Relaxed structures from a DFT study of a Si dangling bond (backed by three C) near the interface of SiO2 on the polar faces of 4H-SiC (model 2)

They can include metastable forms and reference structures, such as a clean host or a free molecule. Learned potentials proposed many of the starting structures, and made any amorphous part.

A periodic cell (C91H7O62Si119, charge -1), relaxed in r2SCAN:
279
Lattice="11.0972 0 0 -0.4268 11.089 0 -0.5752 0.4311 25.8088" pbc="T T T"
C 1.588 0.62 0.67
C 9.681 1.318 0.652
C 3.688 2.868 0.691
C 8.819 4.259 0.722
C 5.82 5.069 0.697
C 2.793 5.799 0.712
C 4.963 7.994 0.746
C 7.071 10.175 0.671
C 4.121 10.984 0.683
C 6.686 2.063 0.76
C 0.703 3.561 0.799
C -0.185 6.507 0.765
C 7.957 7.253 0.76
C 1.96 8.737 0.764
C 10.1 9.475 0.766
Si 6.254 0.353 1.349
Si 3.266 1.135 1.333
Si 0.284 1.824 1.339
Si 8.395 2.542 1.34
Si 5.401 3.311 1.314
Si 7.549 5.524 1.336
Si 4.51 6.288 1.338
Si 3.682 9.228 1.302
Si 0.708 9.989 1.334
Si 8.808 10.696 1.291
Si 2.404 4.072 1.374
Si 10.508 4.779 1.397
Si 1.527 7.023 1.375
Si 9.654 7.755 1.368
Si 6.663 8.46 1.362
C 6.248 0.35 3.234
C 3.266 1.111 3.224
C 0.273 1.829 3.231
C 8.391 2.562 3.231
C 5.399 3.325 3.213
C 7.53 5.523 3.231
C 4.529 6.272 3.231
C 6.672 8.484 3.246
C 3.686 9.247 3.21
C 0.699 9.986 3.228
C 8.791 10.705 3.201
C 2.407 4.06 3.254
C 10.512 4.79 3.27
C 1.546 7.017 3.255
C 9.66 7.751 3.253
Si 1.556 0.609 3.869
Si 9.663 1.333 3.859
Si 6.677 2.084 3.855
Si 3.694 2.832 3.87
Si 0.699 3.556 3.883
Si 8.804 4.288 3.875
Si 5.818 5.042 3.859
Si 2.828 5.784 3.879
Si -0.157 6.522 3.885
Si 7.955 7.252 3.87
Si 4.958 8.002 3.855
Si 1.977 8.752 3.86
Si 10.087 9.483 3.854
Si 7.099 10.21 3.861
Si 4.112 10.96 3.859
C 9.668 1.342 5.742
C 6.67 2.09 5.74
C 5.817 5.037 5.744
C 7.957 7.25 5.748
C 4.956 7.997 5.737
C 1.976 8.746 5.743
C 10.092 9.484 5.739
C 7.103 10.22 5.739
C 4.109 10.962 5.742
C 1.555 0.612 5.754
C 3.69 2.826 5.757
C 0.7 3.559 5.766
C 8.805 4.291 5.756
C 2.829 5.777 5.756
C -0.15 6.519 5.761
Si 10.944 0.115 6.394
Si 7.957 0.865 6.372
Si 4.969 1.595 6.394
Si 1.982 2.331 6.406
Si 10.09 3.064 6.401
Si 7.097 3.811 6.396
Si 4.112 4.553 6.4
Si 1.126 5.286 6.408
Si 9.243 6.014 6.384
Si 6.242 6.761 6.372
Si 3.245 7.505 6.377
Si 0.271 8.248 6.39
Si 8.387 8.984 6.368
Si 5.388 9.725 6.367
Si 2.404 10.467 6.394
C 7.961 0.879 8.25
C 8.388 8.984 8.243
C 5.388 9.722 8.244
C 4.97 1.596 8.289
C 1.982 2.332 8.296
C 10.093 3.067 8.296
C 7.097 3.815 8.293
C 4.11 4.554 8.293
C 1.129 5.284 8.303
C 9.256 6.005 8.261
C 6.244 6.758 8.254
C 3.233 7.499 8.252
C 0.27 8.246 8.283
C 2.402 10.468 8.284
C -0.583 11.204 8.286
Si 7.977 7.239 8.841
Si 4.936 7.984 8.848
Si 7.107 10.241 8.833
Si 1.547 0.609 8.935
Si 9.664 1.346 8.93
Si 6.679 2.09 8.926
Si 3.688 2.829 8.933
Si 0.704 3.559 8.944
Si 8.811 4.295 8.929
Si 5.814 5.047 8.928
Si 2.831 5.786 8.939
Si -0.148 6.52 8.929
Si 1.977 8.741 8.918
Si 10.086 9.476 8.913
Si 4.116 10.951 8.907
C 7.987 7.229 10.682
C 4.928 7.971 10.696
C 7.11 10.248 10.673
C 1.543 0.611 10.816
C 9.664 1.342 10.822
C 6.686 2.086 10.824
C 3.688 2.832 10.814
C 0.702 3.564 10.831
C 8.806 4.298 10.823
C 5.812 5.043 10.828
C 2.83 5.793 10.843
C -0.146 6.524 10.826
C 1.987 8.746 10.799
C 10.086 9.472 10.797
C 4.123 10.947 10.785
Si 6.673 8.485 11.118
Si 6.268 0.34 11.412
Si 3.258 1.093 11.442
Si 7.526 5.558 11.424
Si 9.645 7.746 11.429
Si 3.707 9.215 11.415
Si 8.791 10.694 11.41
Si 0.271 1.84 11.508
Si 8.396 2.57 11.491
Si 5.396 3.305 11.475
Si 2.407 4.06 11.476
Si 10.514 4.795 11.464
Si 4.538 6.287 11.476
Si 1.559 7.046 11.486
Si 0.707 9.972 11.465
C 6.669 8.476 12.842
C 6.302 0.308 13.321
C 3.287 1.087 13.293
C 7.508 5.592 13.321
C 3.754 9.211 13.318
C 0.709 9.955 13.338
C 8.774 10.659 13.305
C 0.246 1.857 13.411
C 8.399 2.576 13.43
C 5.409 3.29 13.392
C 2.412 4.062 13.376
C 10.498 4.816 13.352
C 1.559 7.073 13.402
C 9.607 7.742 13.358
C 4.55 6.298 13.461
Si 7.054 9.975 13.837
Si 4.151 10.959 13.848
Si 7.781 7.426 13.855
Si 5.2 8.071 13.879
Si 10.096 9.456 13.879
Si 9.663 1.264 14.012
Si 6.699 2.02 13.991
Si 3.675 2.776 13.954
Si 0.678 3.586 14.008
Si 8.783 4.364 13.969
Si 5.84 5.035 13.964
Si 2.802 5.803 14.039
Si -0.177 6.547 13.962
Si 2.04 8.828 14.023
Si 1.565 0.606 14.179
C 6.683 8.503 15.159
O 9.965 9.42 15.514
O 4.234 10.896 15.482
O 9.682 0.913 15.65
O 6.749 1.89 15.627
O 3.636 2.694 15.587
O 8.624 4.525 15.614
O 6.015 5.037 15.604
O -0.052 6.425 15.603
O 0.685 3.879 15.654
O 2.508 5.758 15.686
O 2.248 9.153 15.674
H 6.701 8.519 16.244
Si 1.012 5.371 16.261
Si 7.324 4.822 16.542
Si 3.128 10.28 16.492
Si 9.606 10.635 16.489
Si 3.556 2.032 17.046
O 2.916 0.529 17.198
Si 6.574 2.124 17.214
O 8.338 10.212 17.446
O 7.535 6.085 17.512
O -0.249 10.796 17.508
O 7.051 3.619 17.564
O 5.048 1.927 17.657
O 4.01 9.557 17.652
O 0.841 5.497 17.864
O 2.758 3.099 17.983
O 7.486 1.218 18.161
O 5.782 7.729 18.453
Si 7.922 11.101 18.74
Si 4.475 8.593 18.829
O 0.725 1.843 18.885
Si 6.901 6.653 18.876
Si 0.161 0.376 18.963
O 3.275 7.558 19.078
Si 1.925 2.786 19.328
O 9.72 0.467 19.473
Si 0.552 5.418 19.454
O 8.096 7.46 19.583
O 6.334 5.507 19.908
O 10.114 5.778 19.865
O -0.506 8.369 19.927
O 7.061 10.384 19.899
O 1.104 4.007 19.978
O 0.667 10.665 20.027
O 4.752 9.347 20.247
O 3.774 5.25 20.298
Si 9.502 7.223 20.301
O 5.318 0.813 20.366
O 2.925 2.121 20.407
O 1.408 6.451 20.357
Si 2.99 6.657 20.369
Si 5.696 10.561 20.741
Si 5.223 4.848 20.895
Si 0.188 9.442 20.935
Si 4.351 1.865 21.104
O 5.224 3.24 21.081
O 3.491 7.395 21.714
O 1.39 8.864 21.829
O 9.179 7.443 21.885
O 10.13 9.899 21.984
O 6.028 10.611 22.336
O 5.375 5.434 22.408
O 3.986 1.211 22.551
Si 2.698 8.423 22.655
Si 9.344 8.765 22.814
O 3.544 9.725 23.093
O 7.998 9.387 23.413
Si 6.992 10.636 23.631
Si 3.097 11.188 23.619
O 8.143 0.993 23.766
Si 5.502 4.706 23.838
O 1.48 11.063 23.859
O 4.58 3.372 24.031
O 7.016 4.193 23.955
O 2.435 7.636 24.041
O -0.423 1.145 24.082
O 1.889 2.498 24.124
O 2.703 4.938 24.056
O 10.23 8.302 24.088
O 9.358 3.37 24.2
O 0.447 6.019 24.23
O 8.959 6.01 24.207
Si 1.09 1.16 24.622
Si 9.281 1.798 24.596
Si 3.071 3.468 24.653
Si 8.387 4.579 24.691
Si 1.99 6.227 24.687
Si 10.254 6.827 24.747
O 4.147 0.559 25.047
O 5.222 5.772 25.048
O 6.233 10.38 25.041
H 6.106 2.438 25.476
H 0.126 4.014 25.514
H 7.362 7.71 25.473
H 4.424 8.413 25.46
H 1.35 9.154 25.479
H 9.55 9.862 25.483

A periodic cell (C91H7O62Si119, net moment 1 μB), relaxed in r2SCAN:
279
Lattice="11.0972 0 0 -0.4268 11.089 0 -0.5752 0.4311 25.8088" pbc="T T T"
C 1.589 0.621 0.673
C 9.683 1.32 0.656
C 3.689 2.868 0.694
C 8.82 4.261 0.725
C 5.821 5.07 0.7
C 2.794 5.8 0.715
C 4.965 7.995 0.749
C 7.073 10.176 0.677
C 4.123 10.985 0.686
C 6.688 2.064 0.763
C 0.705 3.563 0.803
C -0.184 6.509 0.767
C 7.958 7.255 0.764
C 1.961 8.738 0.767
C 10.101 9.476 0.77
Si 3.267 1.136 1.334
Si 0.286 1.825 1.34
Si 8.396 2.543 1.34
Si 5.402 3.312 1.314
Si 7.55 5.525 1.337
Si 4.511 6.289 1.339
Si 3.683 9.229 1.302
Si 0.709 9.99 1.335
Si 8.81 10.698 1.292
Si 6.255 0.354 1.351
Si 2.405 4.073 1.375
Si 10.509 4.781 1.396
Si 1.528 7.024 1.375
Si 9.655 7.757 1.368
Si 6.664 8.461 1.364
C 6.25 0.351 3.238
C 3.267 1.112 3.228
C 0.275 1.829 3.235
C 8.392 2.563 3.234
C 5.401 3.326 3.217
C 7.531 5.524 3.235
C 4.531 6.273 3.235
C 3.687 9.247 3.213
C 0.701 9.987 3.232
C 8.793 10.706 3.205
C 2.409 4.061 3.257
C 10.514 4.791 3.273
C 1.548 7.018 3.258
C 9.662 7.752 3.256
C 6.673 8.484 3.251
Si 1.558 0.61 3.868
Si 9.664 1.334 3.857
Si 6.678 2.085 3.854
Si 3.695 2.833 3.868
Si 0.7 3.557 3.881
Si 8.805 4.289 3.873
Si 5.819 5.043 3.858
Si 2.83 5.785 3.878
Si -0.156 6.523 3.884
Si 7.956 7.253 3.869
Si 4.959 8.003 3.854
Si 1.978 8.753 3.858
Si 10.088 9.484 3.853
Si 7.1 10.211 3.861
Si 4.113 10.961 3.858
C 9.669 1.343 5.746
C 6.672 2.09 5.744
C 5.817 5.037 5.747
C 4.958 7.997 5.74
C 1.977 8.747 5.747
C 10.093 9.484 5.742
C 7.104 10.22 5.744
C 4.11 10.963 5.746
C 1.556 0.612 5.759
C 3.691 2.827 5.76
C 0.701 3.56 5.769
C 8.806 4.291 5.758
C 2.83 5.777 5.76
C -0.149 6.519 5.764
C 7.958 7.25 5.751
Si 10.944 0.115 6.39
Si 7.959 0.865 6.37
Si 4.971 1.595 6.391
Si 1.984 2.332 6.402
Si 10.09 3.065 6.397
Si 7.098 3.811 6.393
Si 4.113 4.553 6.397
Si 1.127 5.286 6.404
Si 9.245 6.014 6.381
Si 6.243 6.761 6.37
Si 3.246 7.505 6.374
Si 0.272 8.248 6.386
Si 8.388 8.984 6.365
Si 5.389 9.725 6.364
Si 2.406 10.467 6.39
C 8.389 8.983 8.247
C 5.389 9.722 8.248
C 7.963 0.879 8.254
C 4.973 1.596 8.292
C 1.983 2.333 8.301
C 10.094 3.067 8.298
C 7.099 3.816 8.296
C 4.111 4.554 8.298
C 1.13 5.284 8.306
C 9.257 6.005 8.263
C 6.245 6.759 8.256
C 3.234 7.499 8.255
C 0.271 8.245 8.285
C 2.404 10.467 8.288
C -0.582 11.203 8.29
Si 7.978 7.237 8.837
Si 4.938 7.983 8.844
Si 7.109 10.241 8.829
Si 1.549 0.609 8.924
Si 9.664 1.348 8.923
Si 6.682 2.091 8.922
Si 3.691 2.828 8.928
Si 0.702 3.561 8.937
Si 8.811 4.296 8.925
Si 5.816 5.047 8.924
Si 2.832 5.786 8.934
Si -0.148 6.518 8.925
Si 1.977 8.738 8.91
Si 10.086 9.473 8.906
Si 4.119 10.952 8.902
C 7.986 7.228 10.684
C 4.928 7.971 10.696
C 7.113 10.246 10.674
C 1.546 0.61 10.82
C 9.664 1.343 10.828
C 6.689 2.086 10.825
C 3.692 2.83 10.82
C 0.7 3.565 10.835
C 8.806 4.298 10.826
C 5.813 5.044 10.83
C 2.83 5.792 10.843
C -0.146 6.523 10.828
C 1.986 8.743 10.802
C 10.087 9.469 10.801
C 4.126 10.948 10.791
Si 6.675 8.483 11.117
Si 6.275 0.34 11.408
Si 3.267 1.093 11.424
Si 7.526 5.557 11.424
Si 9.642 7.74 11.425
Si 3.711 9.211 11.411
Si 0.704 9.965 11.439
Si 8.789 10.692 11.409
Si 0.268 1.846 11.482
Si 8.395 2.573 11.49
Si 5.403 3.307 11.471
Si 2.408 4.063 11.472
Si 10.51 4.798 11.463
Si 4.539 6.286 11.473
Si 1.559 7.04 11.482
C 6.67 8.473 12.842
C 6.305 0.308 13.318
C 3.287 1.083 13.31
C 7.509 5.589 13.324
C 3.757 9.206 13.318
C 0.706 9.957 13.341
C 8.771 10.657 13.308
C 0.251 1.856 13.423
C 8.405 2.574 13.434
C 5.411 3.286 13.391
C 2.412 4.067 13.373
C 10.496 4.812 13.356
C 1.556 7.077 13.404
C 9.609 7.739 13.359
C 4.549 6.297 13.46
Si 7.05 9.969 13.839
Si 1.564 0.605 13.937
Si 7.78 7.422 13.858
Si 5.205 8.063 13.879
Si 10.076 9.449 13.887
Si 4.172 10.939 13.857
Si 9.649 1.255 14.021
Si 6.702 2.018 13.995
Si 3.681 2.8 13.953
Si 0.685 3.606 14.013
Si 8.779 4.363 13.981
Si 5.84 5.036 13.965
Si 2.805 5.809 14.043
Si -0.179 6.544 13.967
Si 2.052 8.82 14.022
C 6.684 8.5 15.161
O 9.971 9.42 15.519
O 4.265 10.869 15.487
O 6.751 1.882 15.626
O 3.613 2.707 15.579
O 8.608 4.513 15.624
O 6.003 5.036 15.601
O -0.054 6.42 15.605
O 9.709 0.903 15.652
O 0.694 3.877 15.656
O 2.507 5.762 15.686
O 2.228 9.206 15.66
H 6.7 8.514 16.246
Si 1.014 5.373 16.272
Si 3.152 10.276 16.502
Si 9.59 10.62 16.508
Si 7.305 4.818 16.551
Si 3.547 2.042 17.038
O 2.86 0.548 17.07
Si 6.563 2.11 17.216
O 7.519 6.083 17.512
O 8.323 10.204 17.453
O -0.248 10.796 17.498
O 5.034 1.872 17.635
O 7.006 3.614 17.565
O 3.983 9.582 17.695
O 0.841 5.494 17.869
O 2.763 3.098 17.986
O 7.487 1.215 18.157
O 5.785 7.752 18.44
Si 7.917 11.099 18.752
O 0.743 1.832 18.864
Si 6.893 6.663 18.878
Si 4.475 8.594 18.853
Si 0.165 0.372 18.963
O 3.284 7.548 19.083
Si 1.925 2.785 19.335
O 9.723 0.468 19.463
Si 0.544 5.417 19.463
O 8.096 7.465 19.574
O 6.316 5.523 19.906
O 10.107 5.779 19.864
O -0.507 8.368 19.924
O 7.057 10.388 19.909
O 1.092 4 19.975
O 0.67 10.658 20.019
O 3.764 5.239 20.306
Si 9.497 7.226 20.303
O 4.755 9.343 20.267
O 5.313 0.81 20.366
O 2.929 2.119 20.405
O 1.405 6.449 20.356
Si 2.987 6.65 20.378
Si 5.694 10.564 20.758
Si 5.218 4.849 20.902
Si 0.19 9.437 20.936
Si 4.354 1.866 21.112
O 5.228 3.239 21.076
O 3.49 7.392 21.718
O 1.394 8.862 21.826
O 9.172 7.449 21.883
O 10.131 9.899 21.98
O 6.026 10.619 22.347
O 5.374 5.434 22.412
O 3.985 1.213 22.555
Si 2.699 8.423 22.66
Si 9.344 8.769 22.816
O 3.545 9.726 23.091
O 8 9.394 23.414
Si 6.995 10.641 23.641
Si 3.097 11.187 23.624
O 8.143 0.999 23.772
Si 5.503 4.707 23.843
O 1.481 11.062 23.863
O 4.581 3.372 24.034
O 7.018 4.195 23.957
O 2.437 7.638 24.045
O -0.423 1.145 24.085
O 1.891 2.497 24.127
O 2.704 4.939 24.059
O 10.232 8.304 24.088
O 9.361 3.374 24.204
O 0.448 6.02 24.233
O 8.959 6.013 24.209
Si 1.091 1.16 24.623
Si 9.283 1.802 24.598
Si 3.072 3.469 24.655
Si 8.389 4.582 24.692
Si 1.991 6.227 24.689
Si 10.255 6.83 24.748
O 6.235 10.38 25.048
O 4.148 0.558 25.051
O 5.223 5.774 25.052
H 6.108 2.438 25.48
H 0.127 4.015 25.517
H 7.362 7.712 25.476
H 4.427 8.414 25.463
H 1.351 9.155 25.483
H 9.552 9.863 25.487

A periodic cell (C91H7O62Si119, charge +1), relaxed in r2SCAN:
279
Lattice="11.0972 0 0 -0.4268 11.089 0 -0.5752 0.4311 25.8088" pbc="T T T"
C 1.59 0.622 0.675
C 9.685 1.32 0.659
C 3.691 2.869 0.696
C 8.822 4.261 0.726
C 5.823 5.07 0.702
C 2.795 5.8 0.718
C 7.074 10.176 0.681
C 4.124 10.985 0.687
C 6.689 2.064 0.766
C 0.706 3.562 0.805
C -0.182 6.509 0.768
C 7.96 7.255 0.767
C 4.966 7.995 0.752
C 1.963 8.738 0.77
C 10.102 9.476 0.772
Si 3.268 1.136 1.332
Si 0.287 1.825 1.339
Si 8.399 2.543 1.339
Si 5.404 3.312 1.313
Si 7.552 5.525 1.335
Si 4.513 6.288 1.338
Si 3.685 9.229 1.301
Si 0.711 9.99 1.333
Si 8.811 10.699 1.292
Si 6.256 0.354 1.351
Si 2.407 4.073 1.374
Si 10.511 4.781 1.395
Si 1.529 7.024 1.374
Si 9.657 7.756 1.367
Si 6.666 8.461 1.364
C 6.251 0.351 3.241
C 3.268 1.111 3.231
C 0.277 1.829 3.238
C 8.394 2.563 3.237
C 5.402 3.325 3.219
C 7.533 5.524 3.237
C 4.532 6.272 3.237
C 3.689 9.247 3.216
C 0.702 9.986 3.235
C 8.794 10.705 3.208
C 2.411 4.06 3.26
C 10.516 4.79 3.275
C 1.549 7.017 3.261
C 9.663 7.752 3.259
C 6.675 8.483 3.254
Si 1.559 0.61 3.865
Si 9.666 1.333 3.855
Si 6.68 2.084 3.851
Si 3.697 2.833 3.865
Si 0.702 3.556 3.878
Si 8.807 4.289 3.871
Si 5.821 5.043 3.855
Si 2.832 5.784 3.875
Si -0.154 6.522 3.881
Si 7.957 7.252 3.867
Si 4.961 8.002 3.852
Si 1.98 8.753 3.855
Si 10.09 9.484 3.85
Si 7.102 10.21 3.859
Si 4.114 10.96 3.856
C 9.671 1.342 5.75
C 6.674 2.089 5.747
C 5.819 5.037 5.75
C 4.96 7.997 5.744
C 10.095 9.483 5.746
C 7.106 10.22 5.747
C 1.558 0.611 5.764
C 3.693 2.826 5.764
C 0.703 3.559 5.773
C 8.808 4.291 5.761
C 2.832 5.777 5.763
C -0.147 6.518 5.767
C 7.96 7.249 5.754
C 1.979 8.746 5.75
C 4.112 10.962 5.75
Si 10.946 0.114 6.386
Si 7.961 0.864 6.366
Si 4.973 1.594 6.387
Si 1.986 2.332 6.398
Si 10.092 3.065 6.393
Si 7.1 3.811 6.39
Si 4.115 4.552 6.393
Si 1.129 5.286 6.4
Si 9.246 6.013 6.378
Si 6.245 6.761 6.366
Si 3.248 7.504 6.37
Si 0.273 8.246 6.382
Si 8.389 8.983 6.362
Si 5.391 9.724 6.361
Si 2.408 10.466 6.386
C 8.39 8.982 8.25
C 7.965 0.877 8.257
C 4.976 1.595 8.295
C 1.985 2.332 8.308
C 10.095 3.067 8.301
C 7.101 3.815 8.298
C 4.113 4.553 8.301
C 1.132 5.283 8.309
C 9.259 6.003 8.266
C 6.247 6.758 8.258
C 3.236 7.498 8.257
C 0.272 8.242 8.288
C 5.391 9.721 8.252
C 2.406 10.466 8.296
C -0.58 11.202 8.299
Si 7.979 7.235 8.835
Si 4.941 7.981 8.84
Si 7.111 10.239 8.826
Si 1.552 0.608 8.913
Si 9.664 1.349 8.915
Si 6.686 2.091 8.918
Si 3.697 2.829 8.92
Si 0.702 3.563 8.928
Si 8.812 4.296 8.923
Si 5.819 5.047 8.921
Si 2.834 5.785 8.929
Si -0.148 6.516 8.922
Si 1.979 8.733 8.901
Si 10.086 9.468 8.898
Si 4.125 10.951 8.894
C 7.988 7.226 10.686
C 4.931 7.97 10.696
C 7.117 10.244 10.676
C 1.551 0.608 10.846
C 9.662 1.342 10.833
C 6.692 2.085 10.828
C 3.697 2.831 10.825
C 0.701 3.569 10.839
C 8.807 4.297 10.831
C 5.816 5.044 10.832
C 2.833 5.791 10.844
C -0.145 6.52 10.833
C 1.989 8.737 10.804
C 10.085 9.463 10.804
C 4.134 10.945 10.795
Si 6.677 8.48 11.118
Si 6.285 0.34 11.409
Si 3.297 1.098 11.397
Si 0.252 1.863 11.445
Si 7.528 5.556 11.426
Si 9.64 7.731 11.427
Si 3.717 9.205 11.409
Si 0.698 9.937 11.406
Si 8.787 10.688 11.411
Si 8.393 2.576 11.494
Si 5.413 3.311 11.47
Si 2.412 4.068 11.471
Si 10.505 4.801 11.467
Si 4.542 6.285 11.472
Si 1.559 7.032 11.482
C 6.673 8.469 12.844
C 6.308 0.307 13.32
C 3.299 1.083 13.331
C 7.512 5.586 13.328
C 3.761 9.2 13.316
C 8.77 10.654 13.312
C 8.411 2.569 13.443
C 5.416 3.283 13.388
C 2.414 4.073 13.371
C 10.497 4.806 13.365
C 1.556 7.081 13.407
C 9.612 7.736 13.362
C 0.705 9.951 13.35
C 0.256 1.855 13.45
C 4.551 6.295 13.459
Si 1.565 0.607 13.564
Si 7.048 9.961 13.846
Si 7.78 7.416 13.864
Si 5.212 8.054 13.883
Si 10.055 9.443 13.9
Si 4.194 10.915 13.87
Si 9.633 1.242 14.04
Si 6.704 2.016 14.004
Si 3.69 2.828 13.959
Si 0.697 3.626 14.026
Si 8.776 4.361 13.999
Si 5.842 5.036 13.968
Si 2.809 5.817 14.049
Si -0.177 6.542 13.976
Si 2.069 8.809 14.028
C 6.685 8.495 15.167
O 9.977 9.418 15.526
O 4.289 10.839 15.493
O 6.747 1.876 15.631
O 3.621 2.738 15.575
O 8.591 4.502 15.638
O 5.991 5.034 15.6
O -0.051 6.419 15.611
O 9.725 0.893 15.661
O 0.705 3.879 15.664
O 2.509 5.768 15.688
O 2.216 9.223 15.65
Si 1.019 5.38 16.288
H 6.699 8.509 16.251
Si 3.15 10.28 16.503
Si 9.586 10.607 16.53
Si 7.283 4.815 16.565
O 2.812 0.573 16.947
Si 3.535 2.054 17.027
Si 6.546 2.097 17.224
O 7.494 6.086 17.512
O 8.314 10.2 17.461
O -0.247 10.786 17.506
O 5.013 1.824 17.619
O 6.961 3.61 17.57
O 3.934 9.612 17.731
O 0.844 5.5 17.877
O 2.762 3.102 17.982
O 7.482 1.212 18.156
O 5.78 7.785 18.425
O 0.759 1.823 18.846
Si 7.911 11.1 18.765
Si 6.877 6.685 18.878
Si 4.463 8.604 18.869
Si 0.166 0.372 18.973
O 3.287 7.541 19.088
Si 1.925 2.788 19.339
O 9.721 0.478 19.457
Si 0.535 5.42 19.474
O 8.093 7.479 19.559
O 6.293 5.551 19.904
O 10.097 5.785 19.859
O -0.51 8.372 19.924
O 7.054 10.391 19.92
O 1.077 3.995 19.971
O 0.667 10.66 20.028
O 3.75 5.232 20.316
Si 9.488 7.234 20.301
O 4.75 9.349 20.279
O 5.315 0.816 20.366
O 2.934 2.124 20.4
O 1.399 6.45 20.363
Si 2.982 6.648 20.388
Si 5.69 10.57 20.771
Si 5.211 4.856 20.907
Si 0.187 9.436 20.945
Si 4.357 1.873 21.116
O 5.232 3.246 21.071
O 3.488 7.394 21.722
O 1.392 8.861 21.83
O 9.156 7.453 21.879
O 10.124 9.9 21.982
O 5.372 5.438 22.415
O 6.022 10.626 22.357
O 3.984 1.217 22.555
Si 2.698 8.426 22.665
Si 9.336 8.77 22.818
O 3.545 9.73 23.092
O 7.994 9.394 23.419
Si 6.993 10.643 23.649
Si 3.098 11.19 23.626
O 8.14 1 23.78
Si 5.504 4.708 23.846
O 1.483 11.063 23.864
O 4.583 3.373 24.036
O 7.018 4.195 23.958
O -0.423 1.144 24.087
O 1.891 2.499 24.128
O 2.707 4.94 24.06
O 2.436 7.641 24.051
O 10.231 8.303 24.084
O 9.364 3.375 24.206
O 0.449 6.019 24.235
O 8.959 6.014 24.21
Si 1.091 1.161 24.623
Si 9.285 1.803 24.599
Si 3.073 3.47 24.655
Si 8.389 4.582 24.691
Si 1.992 6.228 24.689
Si 10.256 6.829 24.747
O 4.151 0.561 25.053
O 5.224 5.774 25.056
O 6.233 10.38 25.055
H 6.109 2.437 25.482
H 0.129 4.014 25.519
H 7.363 7.711 25.479
H 4.429 8.414 25.466
H 1.353 9.155 25.485
H 9.553 9.864 25.489
